Relaxed point defects in SrCu2Se2 (Pnma)

Each is one defect in a periodic cell, named by the atoms that it adds and removes. Nearby atoms may have rearranged, and its site needn't be the most stable one. Unless it was free, the lattice is the bulk crystal's, which may come from another functional.

One interstitial H atom (Cu24HSe24Sr12, charge +1), loosely relaxed in r2SCAN:
61
Lattice="-9.6308 0 0 0 0 -10.4468 0 -12.1731 0" pbc="T T T"
Se -6.579 -11.146 -10.183
Se -6.501 -7.094 -10.136
Se -6.502 -3.023 -10.136
Cu -9.056 -11.166 -9.978
Cu -8.974 -7.091 -9.976
Cu -8.974 -3.054 -9.98
Cu -5.35 -9.136 -9.48
Cu -5.333 -5.052 -9.486
Cu -5.36 -0.976 -9.472
Se -9.42 -9.13 -8.557
Se -9.424 -5.072 -8.562
Se -9.424 -1.02 -8.555
Sr -2.347 -11.167 -8.46
Sr -2.393 -7.092 -8.507
Sr -2.393 -3.06 -8.508
Sr -7.229 -11.159 -7.198
Sr -7.218 -7.094 -7.175
Sr -7.218 -3.056 -7.175
Se -4.613 -9.133 -7.133
Se -4.626 -5.071 -7.122
Se -4.613 -1.021 -7.127
Cu -0.53 -9.125 -6.195
Cu -0.493 -5.056 -6.184
Cu -0.531 -0.989 -6.193
Cu -4.159 -11.165 -5.715
Cu -4.146 -7.074 -5.707
Cu -4.141 -3.084 -5.698
Se -1.706 -11.147 -5.471
Se -1.675 -7.083 -5.535
Se -1.672 -3.037 -5.534
Se -7.962 -9.14 -4.925
Se -7.944 -5.081 -4.909
Se -7.955 -1.022 -4.929
Cu -5.495 -9.043 -4.838
Cu -5.476 -5.08 -4.757
Cu -5.488 -1.109 -4.835
Cu -9.128 -7.102 -4.254
Cu -9.123 -3.061 -4.253
Cu -9.101 -11.171 -4.241
Se -5.21 -11.156 -3.493
Sr -2.346 -9.035 -3.269
Se -5.004 -7.105 -3.347
Sr -2.429 -5.072 -3.28
Se -5.007 -3.044 -3.343
Sr -2.348 -1.094 -3.273
H -4.133 -11.158 -2.309
Se -0.247 -11.155 -1.887
Sr -7.314 -9.072 -1.926
Se -0.224 -7.092 -1.879
Sr -7.237 -5.07 -1.933
Se -0.226 -3.051 -1.881
Sr -7.318 -1.051 -1.924
Cu -4.333 -7.097 -0.966
Cu -4.333 -3.072 -0.963
Cu -4.309 -11.163 -0.574
Cu -0.67 -5.073 -0.46
Cu -0.673 -1.028 -0.452
Cu -0.669 -9.119 -0.447
Se -3.135 -9.109 -0.31
Se -3.143 -5.082 -0.315
Se -3.142 -1.049 -0.31

One interstitial H atom (Cu24HSe24Sr12, charge -1), loosely relaxed in r2SCAN:
61
Lattice="-9.6308 0 0 0 0 -10.4468 0 -12.1731 0" pbc="T T T"
Se -6.448 -11.102 -10.174
Se -6.505 -7.081 -10.181
Se -6.448 -3.059 -10.179
Cu -8.961 -11.122 -10.005
Cu -8.971 -7.098 -9.984
Cu -8.951 -3.079 -10.002
Cu -5.271 -0.993 -9.56
Cu -5.3 -9.071 -9.5
Cu -5.304 -5.075 -9.502
Se -9.422 -9.116 -8.567
Se -9.423 -5.085 -8.563
Se -9.125 -1.011 -8.633
Sr -2.457 -11.113 -8.543
Sr -2.384 -7.116 -8.521
Sr -2.449 -3.098 -8.541
H -2.277 -1.048 -7.774
Sr -7.248 -11.181 -7.163
Sr -7.184 -7.105 -7.197
Sr -7.241 -3.021 -7.162
Se -4.62 -9.12 -7.124
Se -4.62 -5.082 -7.127
Se -4.867 -1.008 -7.091
Cu -1.067 -1.019 -6.746
Cu -0.511 -9.126 -6.197
Cu -0.5 -5.076 -6.193
Cu -4.145 -11.205 -5.703
Cu -4.152 -7.1 -5.696
Cu -4.152 -2.992 -5.705
Se -1.655 -11.152 -5.539
Se -1.679 -7.1 -5.547
Se -1.657 -3.053 -5.536
Se -7.928 -9.129 -4.942
Se -7.915 -5.086 -4.944
Se -7.976 -1.025 -4.866
Cu -5.448 -9.147 -4.767
Cu -5.426 -5.066 -4.759
Cu -5.53 -1.006 -4.676
Cu -9.094 -11.162 -4.264
Cu -9.105 -7.103 -4.311
Cu -9.09 -3.071 -4.267
Se -4.966 -11.143 -3.335
Sr -2.405 -9.136 -3.31
Se -4.995 -7.106 -3.349
Sr -2.399 -5.071 -3.304
Se -4.966 -3.059 -3.34
Sr -2.345 -1.014 -3.33
Sr -7.22 -9.122 -1.97
Sr -7.215 -5.054 -1.972
Se -0.182 -11.143 -1.896
Se -0.161 -7.096 -1.925
Se -0.178 -3.055 -1.894
Sr -7.236 -0.995 -1.923
Cu -4.249 -11.174 -0.968
Cu -4.315 -7.125 -0.972
Cu -4.254 -3.084 -0.972
Cu -0.629 -9.107 -0.483
Cu -0.624 -5.085 -0.478
Se -3.075 -1.037 -0.356
Cu -0.596 -1.009 -0.386
Se -3.103 -9.113 -0.341
Se -3.102 -5.125 -0.335

One interstitial H atom (Cu24HSe24Sr12, atomic moments summing to 0.8 μB), loosely relaxed in r2SCAN:
61
Lattice="-9.6308 0 0 0 0 -10.4468 0 -12.1731 0" pbc="T T T"
Se -6.452 -11.118 -10.203
Se -6.499 -7.078 -10.173
Se -6.452 -3.034 -10.203
Cu -8.944 -11.118 -10.06
Cu -8.942 -3.086 -10.059
Cu -8.971 -7.102 -9.984
Cu -5.307 -9.082 -9.489
Cu -5.313 -5.056 -9.496
Cu -5.306 -0.981 -9.507
Se -9.157 -1.014 -8.692
Se -9.421 -9.136 -8.578
Se -9.422 -5.069 -8.574
Sr -2.405 -11.14 -8.519
Sr -2.382 -7.123 -8.521
Sr -2.403 -3.072 -8.514
H -2.049 -1.04 -7.489
Sr -7.19 -11.145 -7.207
Sr -7.189 -7.103 -7.194
Sr -7.188 -3.055 -7.206
Se -4.607 -9.123 -7.124
Se -4.607 -5.078 -7.128
Se -4.724 -1.012 -7.097
Cu -0.768 -1.022 -6.554
Cu -0.496 -9.116 -6.195
Cu -0.492 -5.079 -6.191
Cu -4.154 -11.173 -5.694
Cu -4.152 -7.099 -5.694
Cu -4.156 -3.027 -5.695
Se -1.681 -7.1 -5.553
Se -1.682 -11.121 -5.511
Se -1.685 -3.081 -5.507
Se -8.081 -1.024 -5.002
Se -7.93 -9.126 -4.947
Se -7.925 -5.084 -4.946
Cu -5.462 -9.131 -4.768
Cu -5.447 -5.074 -4.763
Cu -5.579 -1.018 -4.774
Cu -9.113 -11.13 -4.271
Cu -9.121 -7.108 -4.296
Cu -9.117 -3.089 -4.263
Se -5.032 -11.176 -3.361
Se -5.029 -3.031 -3.357
Sr -2.426 -9.117 -3.292
Se -5 -7.103 -3.342
Sr -2.421 -5.093 -3.287
Sr -2.41 -1.015 -3.296
Sr -7.234 -9.107 -1.972
Sr -7.232 -5.064 -1.972
Sr -7.265 -0.999 -1.99
Se -0.208 -11.143 -1.919
Se -0.186 -7.097 -1.913
Se -0.209 -3.054 -1.912
Cu -4.261 -11.194 -1.012
Cu -4.302 -7.131 -0.962
Cu -4.258 -3.075 -1.005
Cu -0.656 -9.109 -0.48
Cu -0.654 -5.089 -0.474
Cu -0.628 -1.006 -0.463
Se -3.124 -9.146 -0.325
Se -3.122 -5.102 -0.317
Se -3.096 -1.039 -0.302
